Relaxed point defects in Zn3TeS2 (Cc)

Each is one defect in a periodic cell, named by the atoms that it adds and removes. Nearby atoms may have rearranged, and its site needn't be the most stable one. Unless it was free, the lattice is the bulk crystal's, which may come from another functional.

One interstitial Ni atom (NiS16Te8Zn24, charge +2, atomic moments summing to 1.7 μB), loosely relaxed in r2SCAN:
49
Lattice="-5.7241 5.9734 6.4965 -5.7241 -5.9734 6.4965 8.0595 5.9734 6.4905" pbc="T T T"
Zn -0.919 2.857 3.244
Zn -1.133 -0.98 3.252
S -2.128 1.012 4.059
S 1.283 3.022 4.177
Zn -2.332 1.105 6.34
Zn -5.476 3.178 6.495
Zn 1.442 3.322 6.514
Zn -5.584 -1.138 6.715
Zn -2.058 4.829 6.716
Zn 4.836 4.806 6.913
Te 0.263 1.009 7.298
S -3.221 -0.974 7.359
S -3.266 2.947 7.376
S 3.595 2.908 7.373
S 0.166 5.017 7.401
S 7.083 4.997 7.36
Ni -1.642 -0.022 8.556
Zn -3.172 2.836 9.747
Zn 3.707 2.821 9.769
Zn 0.037 5.009 9.771
Zn 0.31 8.702 9.751
Zn -3.593 -0.976 9.902
Zn 3.682 7.193 9.94
Zn -6.664 1.219 9.97
Zn 0.289 1.275 9.973
Zn -3.178 7.163 9.952
Te -7.851 -1.005 10.629
S -4.429 1.042 10.642
S 2.48 0.99 10.612
S -7.875 3.082 10.621
S -0.972 3.077 10.622
Te -4.408 4.956 10.601
Te 2.511 4.964 10.628
S -0.961 6.956 10.63
S 2.475 9.059 10.616
Te -0.939 -1.07 10.673
Zn -4.577 0.987 13.005
Zn 2.321 0.999 12.987
Zn -7.743 3.124 12.967
Zn -0.834 3.181 13
Zn -1.116 6.943 12.983
Zn -4.255 4.686 13.164
Te -2.097 1.059 13.839
Te -9.01 1.061 13.874
S -5.558 2.917 13.887
S 1.35 2.933 13.874
S -2.069 4.984 13.864
Te 1.346 7.052 13.878
Zn -2.242 5.008 16.225

One interstitial Ni atom (NiS16Te8Zn24, charge +4), loosely relaxed in r2SCAN:
49
Lattice="-5.7241 5.9734 6.4965 -5.7241 -5.9734 6.4965 8.0595 5.9734 6.4905" pbc="T T T"
Zn -0.89 2.83 3.25
Zn -1.249 -0.943 3.269
S -2.141 1.029 4.11
S 1.303 3.125 4.127
Zn -2.319 0.909 6.449
Zn -1.983 -2.644 6.453
Zn 1.424 3.18 6.501
Zn -5.512 -1.2 6.702
Zn -1.992 4.728 6.686
Zn 4.745 4.743 6.65
Te 0.174 1.006 7.265
S -3.288 -0.984 7.384
S 3.618 2.886 7.358
S 0.199 4.976 7.389
S -3.322 2.932 7.458
Ni -4.45 4.833 7.923
Zn -3.409 -0.938 9.749
Zn 3.726 2.838 9.726
Zn 0.031 5 9.75
Zn 0.286 8.78 9.709
Zn 0.286 1.203 9.913
Zn -3.116 2.755 9.877
Zn 3.689 7.152 9.93
Zn -6.623 1.207 9.976
Zn -3.102 7.331 10.091
S 2.514 1 10.55
Te -4.396 5.049 10.504
S 2.487 9.041 10.516
Te -7.834 -1.013 10.615
Te -0.908 -1.014 10.561
S -4.395 0.994 10.626
S -7.852 3.062 10.632
S -0.931 3.055 10.602
Te 2.503 4.948 10.597
S -0.906 6.972 10.616
Zn 2.435 9.02 12.808
Zn 2.242 1.041 12.85
Zn -4.551 0.925 12.969
Zn -0.833 3.134 12.979
Zn -1.119 6.938 12.977
Zn -4.302 4.73 13.369
Te -2.06 1.009 13.832
S -5.568 2.865 13.813
S -2.071 4.958 13.817
S 1.426 10.979 13.825
Te -8.997 1.023 13.905
S 1.36 2.905 13.872
Te 1.345 6.979 13.877
Zn -2.224 5.012 16.2

One interstitial Ni atom (NiS16Te8Zn24, charge +1, atomic moments summing to 0.9 μB), loosely relaxed in r2SCAN:
49
Lattice="-5.7241 5.9734 6.4965 -5.7241 -5.9734 6.4965 8.0595 5.9734 6.4905" pbc="T T T"
Zn -1.18 -0.94 3.309
Zn -0.877 2.829 3.278
S -2.134 1.029 4.149
S 1.31 3.085 4.162
Zn -2.002 -2.717 6.477
Zn -2.274 0.936 6.491
Zn 1.412 3.16 6.528
Zn -5.494 -1.202 6.715
Zn 4.765 4.729 6.674
Zn -1.988 4.772 6.683
S -3.272 -0.984 7.404
Te 0.178 1.037 7.376
S 3.612 2.875 7.397
S 0.2 4.986 7.395
S 7.068 5.018 7.406
S -3.239 2.909 7.474
Ni -4.469 4.77 7.668
Zn 0.246 8.768 9.716
Zn -3.416 -0.96 9.778
Zn 3.714 2.828 9.766
Zn 0.025 5.004 9.758
Zn -3.126 2.797 9.864
Zn 3.712 7.144 9.921
Zn -6.603 1.224 9.978
Zn 0.265 1.209 9.961
Zn -3.171 7.215 10.018
S 2.466 9.02 10.522
Te -7.848 -1.008 10.618
Te -0.935 -1.035 10.608
S 2.499 0.998 10.619
S -7.86 3.073 10.636
Te 2.487 4.949 10.629
Te -4.406 4.966 10.646
S -0.946 6.965 10.632
S -4.389 1 10.656
S -0.935 3.072 10.668
Zn 2.447 9.051 12.816
Zn -4.547 0.966 13.013
Zn 2.306 1.004 12.951
Zn -0.855 3.159 13.033
Zn -1.113 6.928 12.99
Zn -4.329 4.78 13.243
Te -2.068 1.014 13.847
Te -8.956 1.088 13.895
S -5.564 2.902 13.855
S 1.351 2.912 13.897
S -2.093 4.979 13.867
Te 1.349 6.997 13.879
Zn -2.25 5.015 16.225

One interstitial Ni atom (NiS16Te8Zn24, charge +3, atomic moments summing to 0.9 μB), loosely relaxed in r2SCAN:
49
Lattice="-5.7241 5.9734 6.4965 -5.7241 -5.9734 6.4965 8.0595 5.9734 6.4905" pbc="T T T"
Zn -0.916 2.857 3.242
Zn -1.14 -0.981 3.251
S -2.124 1.015 4.058
S 1.282 3.021 4.172
Zn -2.335 1.114 6.336
Zn -5.475 3.182 6.496
Zn 1.443 3.317 6.511
Zn -5.572 -1.143 6.724
Zn -2.053 4.824 6.73
Zn 4.832 4.797 6.914
Te 0.274 0.993 7.3
S -3.209 -0.977 7.36
S 3.593 2.909 7.373
S -3.268 2.954 7.374
S 0.17 5.012 7.398
S 7.077 4.994 7.355
Ni -1.636 -0.008 8.538
Zn -3.173 2.841 9.75
Zn 0.312 8.713 9.75
Zn 3.705 2.823 9.769
Zn 0.027 5.01 9.773
Zn -3.608 -0.974 9.888
Zn 3.688 7.198 9.949
Zn -6.663 1.227 9.989
Zn 0.277 1.268 10.004
Zn -3.173 7.168 9.975
Te -7.858 -0.993 10.617
S -4.427 1.045 10.635
S 2.478 0.994 10.613
S -7.879 3.081 10.621
S -0.975 3.076 10.623
Te -4.408 4.97 10.599
Te 2.509 4.976 10.617
S -0.953 6.964 10.627
S 2.475 9.053 10.616
Te -0.959 -1.063 10.655
Zn -4.577 0.982 13.004
Zn 2.31 0.997 12.992
Zn -7.733 3.115 12.968
Zn -0.829 3.177 13.001
Zn -1.123 6.945 12.983
Zn -4.242 4.673 13.187
Te -2.095 1.051 13.835
Te -9.005 1.045 13.862
S -5.552 2.913 13.883
S 1.355 2.939 13.872
S -2.058 4.981 13.864
Te 1.35 7.041 13.87
Zn -2.26 5.009 16.225

One interstitial Ni atom (NiS32Te16Zn48), relaxed in r2SCAN:
97
Lattice="4.5564 0 -12.9901 -13.7836 0 0.006 -6.8918 11.9468 0.003" pbc="T T T"
Zn -9.219 0.979 -12.978
Zn -2.335 0.956 -12.985
Zn 1.369 3.16 -12.969
Zn -2.066 9.154 -12.98
Zn -2.088 4.741 -12.782
Zn -9.004 4.768 -12.773
Zn -12.432 10.748 -12.768
Zn -5.532 10.754 -12.803
Ni -7.675 6.918 -12.201
Te -6.753 1.038 -12.114
Te 0.133 1.025 -12.117
S -10.226 2.903 -12.086
S -3.331 2.894 -12.097
S 0.125 4.974 -12.099
Te -10.287 7.01 -12.058
Te -3.251 7.002 -12.101
S -13.664 8.88 -12.087
S -10.209 10.946 -12.107
S -3.313 10.958 -12.105
S -6.784 4.921 -12.048
S -6.796 8.927 -12.042
Zn -10.121 2.804 -9.716
Zn -3.244 2.809 -9.72
Zn -6.95 4.994 -9.711
Zn -0.034 4.995 -9.73
Zn -13.576 8.783 -9.709
Zn -6.68 8.776 -9.688
Zn -10.363 10.969 -9.745
Zn -3.484 10.976 -9.737
Zn -6.684 1.202 -9.532
Zn 0.206 1.201 -9.535
Zn -10.151 7.176 -9.472
Zn -3.255 7.172 -9.511
S -4.462 0.981 -8.861
S 2.427 0.987 -8.857
S -1.035 3.064 -8.852
Te -11.356 4.93 -8.85
Te -4.473 4.942 -8.86
S -1.024 6.957 -8.862
Te -14.801 10.919 -8.862
Te -7.907 10.927 -8.858
S -7.925 3.049 -8.829
S -7.923 6.96 -8.817
S -4.47 9.045 -8.837
S -11.377 9.054 -8.832
Zn -11.508 0.97 -6.491
Zn -4.611 0.969 -6.502
Zn -7.807 3.142 -6.47
Zn -0.921 3.162 -6.477
Zn -14.946 6.942 -6.491
Zn -8.073 6.942 -6.468
Zn -11.277 9.141 -6.464
Zn -4.363 9.137 -6.469
Zn -11.274 4.768 -6.273
Zn -4.376 4.775 -6.285
Zn -14.716 10.745 -6.28
Zn -7.819 10.757 -6.287
Te -9.046 1.02 -5.609
Te -2.152 1.032 -5.612
S -12.505 2.9 -5.597
S -5.603 2.902 -5.605
S -9.04 4.965 -5.629
S -2.151 4.987 -5.618
Te -12.49 6.999 -5.604
Te -5.6 7.003 -5.613
S -15.944 8.874 -5.602
S -9.059 8.896 -5.629
S -12.496 10.967 -5.605
S -5.596 10.959 -5.605
Zn -9.168 4.972 -3.287
Zn -2.3 4.995 -3.258
Zn -8.919 8.816 -3.28
Zn -12.408 2.81 -3.225
Zn -5.486 2.805 -3.232
Zn -15.843 8.785 -3.233
Zn -12.651 10.981 -3.245
Zn -5.734 10.984 -3.242
Zn -8.956 1.2 -3.033
Zn -2.065 1.201 -3.035
Zn -12.4 7.172 -3.011
Zn -5.515 7.174 -3.039
S -10.126 6.966 -2.486
S -6.731 0.995 -2.359
S 0.157 0.985 -2.357
S -10.195 3.073 -2.377
S -3.29 3.069 -2.351
Te -13.629 4.945 -2.362
Te -6.722 4.936 -2.369
S -3.287 6.956 -2.379
S -13.642 9.043 -2.366
S -6.736 9.049 -2.362
Te -17.063 10.917 -2.359
Te -10.183 10.912 -2.381
Zn -10.138 6.986 -0.172
Zn -10.074 3.16 -0.015
Zn -17.306 6.934 -0.036
Zn -13.545 9.103 -0.002
